Relaxed surfaces of Mg2Sn2SrK (P4/nmm)

Miller indices refer to the conventional cell with roughly a = 4.8 Å, c = 16.2 Å. A slab's termination, or an adsorbate's site, needn't be the most stable one. Unless it was free, the lattice is the bulk crystal's, which may come from another functional.

A (001) slab (2 K, 4 Mg, 4 Sn and 2 Sr atoms), relaxed in r2SCAN+rVV10:
12
Lattice="4.724 0 0 0 4.724 0 0 0 29.8776" pbc="T T F"
K 1.181 1.181 7.801
Sn 3.543 3.543 9.155
Mg 3.543 1.181 10.902
Mg 1.181 3.543 10.902
Sn 1.181 1.181 12.777
Sr 3.543 3.543 13.593
Sr 1.181 1.181 16.284
Sn 3.543 3.543 17.1
Mg 3.543 1.181 18.976
Mg 1.181 3.543 18.976
Sn 1.181 1.181 20.723
K 3.543 3.543 22.076
